Relaxed point defects in CuNbO3 (C2/m)

Each is one defect in a periodic cell, named by the atoms that it adds and removes. Nearby atoms may have rearranged, and its site needn't be the most stable one. Unless it was free, the lattice is the bulk crystal's, which may come from another functional.

O in place of one Nb atom (Cu16Nb15O49, charge -3), loosely relaxed in r2SCAN:
80
Lattice="0.0827 -8.5512 -6.7457 -0.0827 -8.5512 6.7457 -9.4621 0 -6.7852" pbc="T T T"
Cu -7.392 -8.448 -11.986
O -8.092 -8.65 -10.329
O -8.585 -5.767 -9.836
O -5.867 -9.913 -9.493
O -5.837 -7.321 -9.427
Cu -7.469 -5.189 -8.494
Nb -7.078 -8.647 -8.449
O -8.554 -10.002 -8.329
Cu -6.845 -12.739 -8.249
Cu -2.062 -8.658 -8.164
O -7.745 -6.963 -7.708
O -6.207 -9.298 -6.898
O -7.885 -12.753 -6.791
Cu -4.883 -11.099 -6.807
O -7.53 -4.253 -6.849
Cu -9.439 -9.957 -6.741
O -3.136 -8.711 -6.684
Cu -4.59 -5.637 -6.728
Cu -9.155 -7.306 -6.619
Cu -2.7 -12.592 -5.385
Cu -7.275 -8.906 -5.43
O -1.154 -7.012 -5.427
Cu -2.539 -4.408 -5.328
O -5.628 -14.196 -5.189
O -0.93 -9.937 -5.213
O -5.622 -5.691 -5.194
O -5.588 -2.887 -5.225
Nb -7.092 -12.809 -5.136
O -5.681 -11.374 -5.097
Nb -7.162 -4.13 -5.068
Nb -2.299 -8.413 -5.047
O -8.3 -14.186 -4.405
O -8.346 -2.838 -4.385
O -8.228 -11.454 -4.18
O -8.235 -5.65 -4.238
O -3.579 -9.958 -4.115
O -3.567 -7.248 -4.04
O -8.216 -8.599 -3.838
O -3.506 -12.82 -3.749
O -3.441 -4.359 -3.728
Nb -9.445 -6.864 -3.49
Nb -0.036 -10.036 -3.418
Nb -4.791 -5.99 -3.427
Nb -4.698 -2.567 -3.356
Nb -4.792 -14.553 -3.292
Nb -4.708 -11.131 -3.339
O -6.032 -4.222 -3.097
O -6.091 -12.981 -2.96
O -1.404 -8.758 -3.043
O -1.183 -3.126 -2.771
O -1.232 -14.298 -2.711
O -1.05 -11.534 -2.602
O -6.058 -7.161 -2.61
O -5.994 -10.006 -2.471
Nb -2.217 -12.815 -1.863
Nb -7.139 -8.587 -1.822
O -8.689 -9.971 -1.669
O -8.649 -7.156 -1.678
O -1.355 -5.962 -1.715
Nb -2.291 -4.392 -1.702
O -3.8 -14.289 -1.613
O -3.752 -11.472 -1.579
O -3.995 -5.59 -1.599
O -3.91 -2.82 -1.604
Cu -1.877 -7.767 -1.479
Cu -0.104 -15.737 -0.085
O -1.684 -12.891 -0.121
O -6.689 -8.468 -0.062
O -1.738 -3.734 -0.06
Cu -0.158 -1.38 -0.094
Cu -4.618 -11.557 0.031
O -2.884 -8.47 -0.038
Cu -4.81 -5.37 0.005
O -0.918 -7.197 1.548
O -0.968 -9.995 1.573
Nb -2.493 -8.519 1.738
O -3.546 -9.984 2.482
O -3.594 -7.129 2.504
Nb -0.098 -10.355 3.338
O -1.311 -8.604 3.715

O in place of one Nb atom (Cu16Nb15O49, charge -5), loosely relaxed in r2SCAN:
80
Lattice="0.0827 -8.5512 -6.7457 -0.0827 -8.5512 6.7457 -9.4621 0 -6.7852" pbc="T T T"
Cu -7.345 -8.484 -12.018
O -8.072 -8.588 -10.367
O -9.286 -5.644 -9.877
O -5.886 -9.966 -9.465
O -5.71 -7.388 -9.437
Nb -7.071 -8.492 -8.411
O -8.555 -9.892 -8.311
Cu -6.76 -12.862 -8.19
Cu -6.973 -4.718 -8.229
O -7.727 -6.841 -7.83
O -6.204 -9.097 -6.871
Cu -9.299 -6.978 -6.853
Cu -4.829 -11.412 -6.816
Cu -4.688 -5.616 -6.793
O -7.802 -13.033 -6.75
Cu -9.408 -9.796 -6.714
O -3.133 -8.761 -6.715
O -7.828 -4.195 -6.688
Cu -2.669 -12.535 -5.46
O -1.198 -6.974 -5.512
Cu -7.277 -8.818 -5.419
O -5.631 -14.353 -5.181
O -5.712 -11.508 -5.172
O -0.834 -9.891 -5.195
O -5.645 -5.695 -5.202
O -5.611 -2.917 -5.227
Nb -2.265 -8.434 -5.103
Nb -7.197 -13.013 -4.993
Nb -7.217 -4.133 -4.974
O -8.511 -14.04 -4.189
O -8.206 -11.408 -4.213
O -3.546 -10.019 -4.227
O -8.227 -5.679 -4.178
O -8.33 -2.845 -4.196
O -3.576 -7.298 -4.116
O -3.459 -12.845 -3.815
O -8.213 -8.59 -3.83
O -3.382 -4.419 -3.72
Nb -4.73 -11.166 -3.486
Nb -9.488 -6.885 -3.493
Nb -4.735 -5.989 -3.474
Nb -4.712 -14.608 -3.357
Nb -0.009 -9.96 -3.358
Nb -4.725 -2.569 -3.342
O -1.435 -8.719 -3.067
O -5.991 -4.259 -3.069
O -6.022 -13.015 -3.021
O -1.199 -3.108 -2.759
O -1.212 -14.265 -2.686
O -1.095 -11.471 -2.604
O -5.977 -9.998 -2.601
O -6.002 -7.153 -2.601
Nb -2.249 -12.769 -1.883
Nb -7.102 -8.583 -1.887
O -3.835 -11.488 -1.652
O -8.639 -10.016 -1.674
O -8.622 -7.194 -1.69
O -3.788 -14.274 -1.627
O -3.93 -5.664 -1.619
Nb -2.242 -4.433 -1.646
O -3.886 -2.908 -1.624
Cu -1.913 -7.831 -1.49
Cu -2.116 -0.128 -1.416
O -1.358 -5.991 -1.173
Cu -0.112 -15.738 -0.129
O -1.717 -12.81 -0.139
Cu -4.761 -11.585 -0.062
O -6.67 -8.55 -0.11
O -1.726 -3.501 -0.118
Cu -0.118 -1.431 -0.1
O -2.971 -8.51 -0.039
Cu -4.774 -5.564 -0.004
Cu -2.58 -12.981 1.428
O -0.883 -7.212 1.529
O -0.956 -10.003 1.573
Nb -2.445 -8.579 1.694
O -3.561 -9.981 2.49
O -3.483 -7.146 2.507
Nb -0.074 -10.384 3.366
O -1.283 -8.617 3.729

O in place of one Nb atom (Cu16Nb15O49, charge -4, atomic moments summing to 1 μB), loosely relaxed in r2SCAN:
80
Lattice="0.0827 -8.5512 -6.7457 -0.0827 -8.5512 6.7457 -9.4621 0 -6.7852" pbc="T T T"
Cu -7.395 -8.443 -11.99
O -8.092 -8.642 -10.331
O -8.633 -5.764 -9.858
O -5.879 -9.912 -9.498
O -5.824 -7.325 -9.411
Cu -7.539 -5.129 -8.51
Nb -7.087 -8.626 -8.42
O -8.553 -9.997 -8.324
Cu -6.815 -12.725 -8.234
Cu -2.051 -8.661 -8.16
O -7.741 -6.951 -7.718
O -6.196 -9.276 -6.895
O -7.891 -12.748 -6.803
Cu -4.86 -11.144 -6.797
O -7.565 -4.222 -6.846
Cu -9.444 -9.935 -6.738
O -3.127 -8.725 -6.683
Cu -4.594 -5.642 -6.732
Cu -9.17 -7.266 -6.638
Cu -2.701 -12.584 -5.399
Cu -7.277 -8.915 -5.429
O -1.157 -7.017 -5.435
O -5.617 -14.212 -5.181
O -0.915 -9.942 -5.212
O -5.632 -5.689 -5.201
O -5.587 -2.885 -5.231
Nb -7.099 -12.831 -5.147
O -5.682 -11.381 -5.098
Nb -7.16 -4.125 -5.075
Nb -2.293 -8.423 -5.046
O -8.334 -14.132 -4.434
O -8.333 -2.842 -4.364
O -8.215 -11.441 -4.184
O -8.233 -5.647 -4.238
O -3.577 -9.967 -4.121
O -3.572 -7.255 -4.058
O -3.496 -12.823 -3.754
O -8.214 -8.601 -3.834
O -3.44 -4.367 -3.734
Nb -9.438 -6.868 -3.497
Nb -4.713 -11.144 -3.351
Nb -0.029 -10.025 -3.413
Nb -4.785 -5.988 -3.435
Nb -4.801 -14.552 -3.293
Nb -4.711 -2.564 -3.344
O -6.028 -4.225 -3.098
O -6.081 -12.979 -2.957
O -1.406 -8.762 -3.047
O -1.175 -3.144 -2.768
O -1.222 -14.299 -2.71
O -1.051 -11.532 -2.606
O -6.055 -7.167 -2.62
O -5.985 -10.01 -2.468
Nb -2.216 -12.815 -1.868
Nb -7.135 -8.591 -1.828
O -8.676 -9.983 -1.671
O -8.644 -7.161 -1.679
O -1.376 -5.969 -1.658
Nb -2.297 -4.399 -1.681
O -3.794 -14.285 -1.612
O -3.749 -11.471 -1.585
O -4.006 -5.595 -1.612
O -3.904 -2.819 -1.607
Cu -1.858 -7.807 -1.447
Cu -0.105 -15.742 -0.093
O -1.682 -12.886 -0.124
O -6.688 -8.468 -0.065
O -1.72 -3.701 -0.06
Cu -0.147 -1.402 -0.097
Cu -4.613 -11.553 0.026
O -2.899 -8.471 -0.017
Cu -4.806 -5.392 0
Cu -2.623 -12.957 1.413
O -0.969 -10.001 1.578
O -0.915 -7.198 1.551
Nb -2.494 -8.525 1.751
O -3.551 -9.992 2.488
O -3.588 -7.133 2.519
Nb -0.095 -10.369 3.34
O -1.302 -8.609 3.72

Cu in place of one O atom (Cu17Nb16O47, charge +1), loosely relaxed in r2SCAN:
80
Lattice="0.0827 -8.5512 -6.7457 -0.0827 -8.5512 6.7457 -9.4621 0 -6.7852" pbc="T T T"
O -8.197 -8.551 -10.522
O -5.944 -9.871 -9.239
O -5.967 -7.188 -9.237
O -8.54 -9.958 -8.371
Nb -7.145 -8.534 -8.391
O -8.564 -7.134 -8.373
Cu -6.789 -12.839 -8.165
Cu -6.802 -4.251 -8.162
Cu -2.111 -8.564 -8.134
Cu -4.719 -11.478 -6.76
Cu -9.432 -9.885 -6.765
Cu -4.732 -5.635 -6.765
O -7.836 -12.833 -6.709
O -3.305 -8.567 -6.706
Cu -5.224 -8.541 -6.679
O -7.871 -4.249 -6.718
Cu -7.331 -8.536 -5.669
O -5.639 -14.269 -5.151
O -5.634 -11.436 -5.162
O -0.882 -9.974 -5.211
O -0.905 -7.137 -5.214
O -5.645 -5.675 -5.168
O -5.655 -2.833 -5.156
Nb -2.35 -8.567 -5.057
Nb -7.119 -4.266 -5.062
Nb -7.12 -12.835 -5.039
O -8.242 -14.239 -4.181
O -8.243 -11.474 -4.168
O -3.444 -9.945 -4.174
O -3.468 -7.197 -4.175
O -8.24 -5.639 -4.187
O -8.247 -2.893 -4.163
O -8.227 -8.546 -3.897
O -3.504 -12.866 -3.74
O -3.509 -4.247 -3.743
Nb -9.476 -6.847 -3.459
Nb -4.695 -11.125 -3.382
Nb -9.476 -10.254 -3.443
Nb 0.026 -10.277 -3.418
Nb 0.013 -6.83 -3.428
Nb -4.682 -5.976 -3.398
Nb -4.799 -14.57 -3.325
Nb -4.82 -2.532 -3.313
O -1.246 -8.553 -3.065
O -5.975 -12.837 -3.001
O -5.971 -4.256 -3.007
O -5.958 -9.933 -2.663
O -1.2 -14.215 -2.641
O -1.224 -11.422 -2.621
O -5.98 -7.117 -2.646
O -1.222 -5.658 -2.647
O -1.203 -2.874 -2.624
Nb -7.082 -8.535 -1.866
Nb -2.313 -12.863 -1.782
Nb -2.315 -4.243 -1.781
O -8.59 -9.938 -1.666
O -8.612 -7.156 -1.667
O -3.819 -14.267 -1.579
O -3.827 -11.435 -1.595
O -3.823 -5.671 -1.599
O -3.821 -2.835 -1.586
Cu -2.146 -8.551 -1.467
Cu -0.059 -15.783 -0.065
O -1.693 -12.844 -0.076
O -6.512 -8.539 -0.143
O -1.693 -4.274 -0.078
Cu -0.024 -1.321 -0.055
Cu -4.78 -11.495 -0.002
Cu -0.003 -7.209 0.011
Cu -4.773 -5.607 -0.002
O -3.037 -8.556 0.088
Cu -2.685 -12.771 1.418
Cu -7.455 -8.548 1.381
Cu -2.677 -4.343 1.421
O -0.952 -9.954 1.583
O -0.973 -7.155 1.582
Nb -2.494 -8.569 1.821
O -3.599 -9.971 2.62
O -3.615 -7.189 2.65
O -1.305 -8.557 3.769

Cu in place of one O atom (Cu17Nb16O47, charge +3), loosely relaxed in r2SCAN:
80
Lattice="0.0827 -8.5512 -6.7457 -0.0827 -8.5512 6.7457 -9.4621 0 -6.7852" pbc="T T T"
O -6.04 -7.286 -9.772
O -5.852 -9.931 -9.335
O -8.43 -9.904 -8.524
Nb -6.921 -8.528 -8.503
O -8.475 -7.179 -8.546
Cu -6.79 -12.696 -8.161
Cu -2.087 -8.576 -8.156
Cu -6.791 -4.393 -8.167
Cu -9.386 -7.238 -6.879
Cu -9.327 -9.851 -6.848
O -6.238 -8.307 -6.834
O -7.772 -12.583 -6.668
Cu -4.683 -11.416 -6.707
O -3.126 -8.606 -6.665
Cu -4.771 -5.739 -6.735
O -7.727 -4.484 -6.643
Cu -7.335 -8.443 -5.372
Cu -7.332 -1.32 -5.411
Cu -2.651 -4.389 -5.348
O -5.702 -14.233 -5.245
O -5.71 -2.798 -5.187
O -5.634 -11.371 -5.106
O -0.983 -10.047 -5.099
O -0.956 -7.164 -5.114
O -5.66 -5.723 -5.091
Nb -7.185 -12.732 -4.957
Nb -2.439 -8.591 -4.992
Cu -6.632 -16.139 -4.918
Nb -7.14 -4.358 -4.927
O -8.255 -14.325 -4.294
O -8.192 -2.635 -4.314
O -8.28 -11.454 -4.05
O -3.498 -9.934 -3.998
O -3.501 -7.201 -4.041
O -8.389 -5.467 -3.99
O -3.531 -12.866 -3.78
O -8.226 -8.495 -3.738
O -3.54 -4.248 -3.75
Nb -4.657 -14.529 -3.523
Nb -0.106 -6.672 -3.363
Nb -4.683 -2.535 -3.447
Nb -4.813 -11.092 -3.279
Nb -0.132 -10.43 -3.308
Nb -4.728 -5.986 -3.284
O -5.995 -12.855 -3.02
O -0.988 -8.582 -3.018
O -5.974 -4.248 -3.001
O -1.38 -14.334 -2.638
O -1.243 -5.494 -2.613
O -1.287 -2.845 -2.649
O -1.206 -11.67 -2.543
O -6.015 -9.911 -2.445
O -6.001 -7.109 -2.42
Nb -7.199 -8.489 -1.694
O -3.968 -14.405 -1.621
Nb -2.459 -13.032 -1.644
O -3.813 -11.534 -1.56
O -8.683 -9.919 -1.576
O -8.706 -7.128 -1.585
O -3.74 -5.633 -1.557
Nb -2.391 -4.122 -1.62
O -3.838 -2.763 -1.571
Cu -1.956 -8.584 -1.444
Cu -0.213 -15.736 -0.022
O -1.642 -13.152 -0.028
Cu -4.78 -11.608 0.015
O -3.09 -8.59 -0.045
Cu -4.75 -5.494 -0.023
O -1.533 -4.061 -0.019
Cu -0.179 -1.375 0.01
O -6.838 -8.497 0.168
Cu -2.671 -4.194 1.388
O -0.849 -9.935 1.531
O -0.876 -7.147 1.523
Nb -2.362 -8.573 1.62
O -3.53 -9.916 2.522
O -3.531 -7.178 2.475
Nb -0.093 -10.223 3.427
Nb -0.104 -6.844 3.379
O -1.331 -8.554 3.725

Cu in place of one O atom (Cu17Nb16O47, charge -1), loosely relaxed in r2SCAN:
80
Lattice="0.0827 -8.5512 -6.7457 -0.0827 -8.5512 6.7457 -9.4621 0 -6.7852" pbc="T T T"
O -8.188 -8.559 -10.486
Nb -9.4 -10.288 -10.204
O -5.91 -9.892 -9.252
O -5.914 -7.212 -9.23
O -8.504 -10.065 -8.403
Nb -7.164 -8.559 -8.351
O -8.521 -7.062 -8.395
Cu -6.789 -12.826 -8.151
Cu -6.789 -4.284 -8.153
Cu -2.036 -8.547 -8.128
Cu -4.762 -11.406 -6.766
Cu -5.137 -8.558 -6.761
Cu -4.719 -5.693 -6.773
O -7.89 -12.845 -6.726
Cu -9.32 -9.861 -6.74
O -3.208 -8.553 -6.692
Cu -9.328 -7.274 -6.73
O -7.887 -4.306 -6.727
Cu -7.323 -8.557 -5.714
O -5.648 -14.292 -5.166
O -5.657 -11.428 -5.152
O -0.865 -9.959 -5.193
O -0.881 -7.139 -5.186
O -5.617 -5.678 -5.161
O -5.676 -2.829 -5.177
Nb -7.097 -12.882 -5.082
Nb -7.085 -4.276 -5.088
Nb -2.353 -8.554 -4.999
O -8.245 -14.226 -4.19
O -8.214 -11.514 -4.155
O -3.453 -9.949 -4.15
O -8.191 -5.638 -4.156
O -8.255 -2.93 -4.193
O -3.461 -7.177 -4.134
O -8.174 -8.553 -3.869
O -3.488 -12.86 -3.736
O -3.48 -4.244 -3.738
Nb -9.4 -10.241 -3.487
Nb -9.429 -6.855 -3.456
Nb -4.705 -11.142 -3.378
Nb 0.023 -6.816 -3.39
Nb -4.685 -5.961 -3.35
Nb -4.804 -14.59 -3.298
Nb -4.809 -2.518 -3.316
O -5.964 -12.862 -2.994
O -1.217 -8.549 -3.036
O -5.965 -4.252 -2.995
O -1.159 -14.222 -2.631
O -1.245 -11.421 -2.647
O -5.952 -9.943 -2.628
O -5.957 -7.145 -2.624
O -1.222 -5.617 -2.642
O -1.166 -2.829 -2.621
Nb -2.29 -12.859 -1.826
Nb -7.075 -8.551 -1.824
Nb -2.29 -4.178 -1.823
O -3.794 -14.284 -1.582
O -3.839 -11.456 -1.593
O -8.579 -9.944 -1.647
O -8.591 -7.162 -1.637
O -3.815 -5.643 -1.585
O -3.835 -2.81 -1.572
Cu -2.074 -8.536 -1.423
O -1.722 -12.818 -0.097
O -6.489 -8.545 -0.097
O -1.729 -4.205 -0.091
Cu -0.025 -15.805 -0.029
Cu -4.784 -11.534 -0.004
Cu -4.755 -5.573 0.011
Cu -0.018 -1.312 -0.042
O -2.987 -8.537 0.112
Cu -2.673 -12.765 1.417
Cu -7.429 -8.549 1.432
Cu -2.7 -4.308 1.407
O -0.912 -9.957 1.582
O -0.913 -7.151 1.592
Nb -2.46 -8.551 1.853
O -3.58 -9.959 2.61
O -3.587 -7.171 2.635
O -1.271 -8.543 3.759

Cu in place of one O atom (Cu17Nb16O47, charge -3), loosely relaxed in r2SCAN:
80
Lattice="0.0827 -8.5512 -6.7457 -0.0827 -8.5512 6.7457 -9.4621 0 -6.7852" pbc="T T T"
Nb -9.28 -9.929 -10.282
Nb -9.284 -7.108 -10.236
O -5.905 -7.154 -9.463
O -5.775 -9.984 -9.243
Nb -7 -8.535 -8.576
O -8.5 -9.899 -8.376
O -8.497 -7.137 -8.358
Cu -6.769 -12.769 -8.157
Cu -6.758 -4.28 -8.163
Cu -2.062 -8.566 -8.112
O -6.448 -8.418 -6.819
Cu -4.629 -5.549 -6.757
O -7.835 -12.753 -6.713
Cu -4.631 -11.536 -6.719
O -3.266 -8.571 -6.749
O -7.773 -4.271 -6.687
Cu -7.819 -16.771 -5.369
Cu -7.409 -8.498 -5.324
O -5.553 -14.193 -5.174
O -5.652 -11.38 -5.173
O -1.006 -9.969 -5.197
O -1.045 -7.107 -5.206
O -5.586 -5.651 -5.173
Nb -2.425 -8.549 -5.116
O -5.597 -2.819 -5.147
Nb -7.125 -12.898 -5.03
Nb -7.173 -4.312 -4.962
O -8.197 -14.313 -4.313
Cu -6.787 -1.403 -4.317
O -8.252 -5.739 -4.173
O -8.245 -2.947 -4.156
O -8.23 -11.516 -4.087
O -3.551 -9.891 -4.127
O -3.572 -7.24 -4.125
O -3.466 -12.749 -3.768
O -8.287 -8.579 -3.731
O -3.415 -4.346 -3.75
Nb -4.777 -11.064 -3.392
Nb -9.481 -10.311 -3.397
Nb -4.749 -6.04 -3.377
Nb -4.667 -14.508 -3.323
Nb -4.58 -2.664 -3.272
O -5.965 -12.838 -3.02
O -1.29 -8.529 -2.987
O -5.966 -4.27 -3.013
O -1.21 -14.134 -2.704
O -1.13 -11.288 -2.609
O -6.074 -7.156 -2.633
O -1.142 -5.779 -2.639
O -1.167 -2.953 -2.585
O -6.012 -9.908 -2.518
Nb -2.208 -12.603 -1.904
Nb -2.172 -4.492 -1.824
Nb -7.154 -8.529 -1.716
O -3.787 -14.2 -1.61
O -3.844 -11.372 -1.614
O -8.623 -9.95 -1.565
O -8.685 -7.109 -1.596
O -3.814 -5.768 -1.611
O -3.727 -2.961 -1.54
Cu -2.169 -8.604 -1.396
O -1.681 -12.719 -0.14
O -1.611 -4.494 -0.072
Cu -0.164 -15.719 -0.019
Cu -4.763 -11.482 -0.013
Cu -0.006 -9.882 -0.005
O -6.553 -8.336 -0.016
Cu -0.045 -7.222 -0.025
Cu -4.737 -5.6 -0.024
O -3.179 -8.653 0.091
Cu -0.023 -1.278 0.058
Cu -2.649 -12.866 1.363
Cu -2.652 -4.29 1.381
O -0.925 -9.995 1.613
O -0.97 -7.178 1.582
Nb -2.448 -8.577 1.76
O -3.543 -7.19 2.606
O -3.507 -9.968 2.67
Nb -0.094 -6.864 3.392
O -1.305 -8.575 3.786

Cu in place of one O atom (Cu17Nb16O47, charge -2, atomic moments summing to 0.9 μB), loosely relaxed in r2SCAN:
80
Lattice="0.0827 -8.5512 -6.7457 -0.0827 -8.5512 6.7457 -9.4621 0 -6.7852" pbc="T T T"
Nb -9.299 -9.967 -10.286
Nb -9.315 -7.063 -10.239
O -5.913 -7.164 -9.447
O -5.791 -9.963 -9.26
Nb -7 -8.531 -8.524
O -8.483 -9.892 -8.384
O -8.48 -7.12 -8.384
Cu -6.764 -12.777 -8.165
Cu -6.772 -4.283 -8.167
Cu -2.059 -8.592 -8.141
Cu -9.453 -9.883 -6.796
O -3.221 -8.599 -6.751
O -6.392 -8.426 -6.8
Cu -4.629 -5.549 -6.751
O -7.819 -12.745 -6.713
Cu -4.634 -11.531 -6.717
O -7.768 -4.278 -6.68
Cu -7.846 -16.728 -5.353
Cu -7.393 -8.517 -5.324
O -5.559 -14.195 -5.169
O -5.658 -11.379 -5.168
O -0.993 -9.979 -5.195
O -1.038 -7.108 -5.207
O -5.588 -5.659 -5.165
Nb -2.427 -8.564 -5.105
O -5.612 -2.819 -5.146
Nb -7.117 -12.893 -5.03
Nb -7.168 -4.323 -4.959
O -8.2 -14.315 -4.308
Cu -6.819 -1.385 -4.33
O -8.239 -5.763 -4.189
O -8.236 -11.523 -4.085
O -3.548 -9.905 -4.121
O -3.563 -7.241 -4.117
O -8.243 -2.965 -4.132
O -3.467 -12.763 -3.761
O -8.285 -8.582 -3.74
O -3.427 -4.332 -3.747
Nb -4.778 -11.083 -3.383
Nb -9.483 -10.31 -3.402
Nb -4.743 -6.032 -3.369
Nb -4.671 -14.524 -3.324
Nb -4.585 -2.649 -3.286
O -5.968 -12.846 -3.015
O -1.288 -8.533 -3.009
O -5.955 -4.264 -3.014
O -1.222 -14.141 -2.709
O -1.134 -11.3 -2.59
O -6.067 -7.144 -2.618
O -1.166 -5.762 -2.637
O -1.188 -2.929 -2.583
O -6.005 -9.916 -2.516
Nb -2.219 -12.618 -1.878
Nb -2.187 -4.455 -1.795
Nb -7.147 -8.533 -1.729
O -3.793 -14.207 -1.611
O -3.84 -11.379 -1.604
O -8.622 -9.948 -1.573
O -8.687 -7.113 -1.606
O -3.811 -5.745 -1.601
O -3.74 -2.943 -1.546
Cu -2.148 -8.586 -1.407
O -1.674 -12.755 -0.129
O -1.598 -4.454 -0.06
Cu -0.171 -15.705 -0.032
Cu -4.777 -11.489 -0.012
O -6.601 -8.348 -0.012
Cu -0.025 -7.234 -0.044
Cu -4.736 -5.583 -0.013
O -3.174 -8.636 0.073
Cu -0.018 -1.294 0.053
Cu -2.645 -12.872 1.377
Cu -2.649 -4.277 1.39
O -0.929 -9.994 1.6
O -0.96 -7.185 1.562
Nb -2.439 -8.571 1.74
O -3.506 -9.966 2.649
O -3.543 -7.192 2.597
Nb -0.101 -6.858 3.391
O -1.299 -8.568 3.766

Cu in place of one Nb atom (Cu17Nb15O48, charge -3, atomic moments summing to 1 μB), loosely relaxed in r2SCAN:
80
Lattice="0.0827 -8.5512 -6.7457 -0.0827 -8.5512 6.7457 -9.4621 0 -6.7852" pbc="T T T"
O -8.238 -8.52 -10.494
Cu -9.377 -6.937 -10.124
O -5.931 -9.872 -9.428
O -5.907 -7.17 -9.403
Nb -7.124 -8.446 -8.49
O -8.492 -9.995 -8.355
O -8.476 -7.105 -8.25
Cu -6.765 -12.761 -8.173
Cu -6.786 -4.287 -8.186
Cu -1.992 -8.586 -8.105
O -6.305 -8.579 -6.852
Cu -4.667 -11.48 -6.784
Cu -9.417 -9.855 -6.754
Cu -4.702 -5.598 -6.759
O -7.824 -12.841 -6.735
O -3.138 -8.616 -6.708
O -7.773 -4.222 -6.694
Cu -7.36 -8.562 -5.389
Cu -7.451 -17.012 -5.34
O -5.559 -14.226 -5.195
O -5.609 -11.395 -5.196
O -0.878 -10.01 -5.183
O -0.954 -7.102 -5.221
O -5.686 -5.691 -5.192
O -5.605 -2.877 -5.178
Nb -2.244 -8.5 -5.101
Nb -7.212 -12.942 -4.992
Nb -7.166 -4.167 -4.972
O -8.208 -14.236 -4.275
O -8.22 -11.422 -4.153
O -3.451 -9.918 -4.156
O -3.52 -7.24 -4.173
O -8.272 -2.807 -4.212
O -8.27 -5.604 -4.129
O -3.469 -12.809 -3.762
O -8.242 -8.531 -3.779
O -3.482 -4.322 -3.787
Nb -4.679 -11.1 -3.511
Nb -4.71 -6.004 -3.481
Nb -4.76 -14.521 -3.385
Nb -9.489 -10.284 -3.403
Nb -0.035 -10.181 -3.307
Nb -4.773 -2.543 -3.277
O -5.969 -12.84 -3.025
O -1.333 -8.717 -3.01
O -5.984 -4.24 -3.038
O -1.154 -5.71 -2.656
O -1.259 -14.245 -2.584
O -1.159 -11.547 -2.61
O -5.934 -9.944 -2.607
O -6.007 -7.123 -2.64
O -1.21 -2.896 -2.643
Nb -7.064 -8.56 -1.851
Nb -2.224 -4.464 -1.898
Nb -2.349 -12.809 -1.707
O -3.861 -5.713 -1.655
O -3.822 -14.244 -1.593
O -3.79 -11.407 -1.597
O -8.585 -9.96 -1.624
O -8.607 -7.144 -1.619
O -3.804 -2.878 -1.624
Cu -2.132 -8.554 -1.407
O -1.568 -12.822 -0.057
O -6.548 -8.51 -0.098
Cu -4.765 -5.552 -0.06
O -1.695 -4.426 -0.125
Cu -0.014 -15.741 0.011
Cu -4.733 -11.524 -0.011
Cu -0.034 -7.189 0.036
Cu -0.019 -1.31 -0.017
O -3.073 -8.489 0.114
Cu -2.648 -12.874 1.38
Cu -2.688 -4.285 1.362
O -0.932 -9.949 1.598
O -0.954 -7.138 1.632
Nb -2.461 -8.567 1.833
O -3.559 -9.978 2.586
O -3.547 -7.168 2.659
Nb -0.045 -6.809 3.406
O -1.28 -8.56 3.772

Nb in place of one O atom (Cu16Nb17O47, charge +1), loosely relaxed in r2SCAN:
80
Lattice="0.0827 -8.5512 -6.7457 -0.0827 -8.5512 6.7457 -9.4621 0 -6.7852" pbc="T T T"
Cu -7.356 -8.496 -12.035
O -8.232 -8.588 -10.423
Nb -9.413 -10.354 -10.246
O -5.982 -9.945 -9.527
O -5.925 -7.255 -9.177
Nb -7.362 -5.848 -8.599
O -8.566 -10.236 -8.43
Nb -7.16 -8.707 -8.392
Cu -6.849 -12.915 -8.219
Cu -2.007 -8.445 -8.16
Cu -9.303 -7.433 -7.054
O -7.534 -4.538 -7.006
O -6.247 -8.951 -6.821
O -7.772 -12.992 -6.653
Cu -4.787 -11.499 -6.727
O -3.066 -8.33 -6.697
Cu -4.522 -5.726 -6.704
Cu -7.424 -8.661 -5.478
O -0.931 -9.96 -5.217
O -5.59 -5.767 -5.21
O -5.586 -2.939 -5.244
O -5.716 -14.329 -5.091
O -5.683 -11.492 -5.085
Nb -2.275 -8.46 -5.062
O -0.799 -7.106 -5.109
Nb -7.05 -4.301 -5.121
Nb -7.158 -12.844 -4.946
O -8.262 -2.934 -4.477
O -8.191 -5.677 -4.284
O -8.329 -11.489 -4.178
O -3.559 -9.835 -4.15
O -3.393 -7.153 -4.067
O -3.56 -12.837 -3.765
O -8.262 -8.583 -3.828
O -3.497 -4.306 -3.757
O -8.178 -14.186 -3.721
Nb -9.471 -6.874 -3.592
Nb -4.645 -11.083 -3.368
Nb -4.691 -5.992 -3.412
Nb -4.777 -2.549 -3.378
Nb -4.788 -14.528 -3.317
Nb -0.087 -6.985 -3.101
O -6.058 -4.302 -3.105
O -1.245 -8.719 -2.983
O -6.045 -12.936 -2.874
O -1.212 -11.566 -2.799
O -1.172 -14.27 -2.685
O -5.929 -7.268 -2.688
O -1.304 -2.94 -2.649
O -6.061 -10.151 -2.439
O -1.273 -5.695 -2.401
Nb -2.252 -12.91 -1.796
Nb -7.136 -8.499 -1.829
O -8.613 -10.048 -1.657
O -8.644 -7.185 -1.687
Nb -2.425 -4.264 -1.675
O -3.757 -14.275 -1.592
O -3.711 -11.424 -1.621
O -3.923 -5.648 -1.554
O -3.925 -2.842 -1.581
Cu -2.088 -8.607 -1.377
Cu -7.036 -11.524 -1.283
O -1.615 -12.829 -0.095
O -6.606 -8.45 -0.09
Cu -0.081 -1.312 -0.065
Cu -0.004 -15.748 -0.006
Cu -4.649 -11.538 -0.033
Cu -0.036 -9.991 -0.045
Cu -4.859 -5.637 0.048
O -1.651 -4.103 -0.035
O -3.146 -8.509 0.062
Cu -2.626 -12.83 1.412
Cu -2.752 -4.219 1.38
O -0.905 -7.203 1.476
O -0.981 -9.982 1.556
Nb -2.508 -8.523 1.766
O -3.587 -9.942 2.581
O -3.591 -7.157 2.617
Nb -0.161 -10.296 3.348
O -1.302 -8.563 3.713
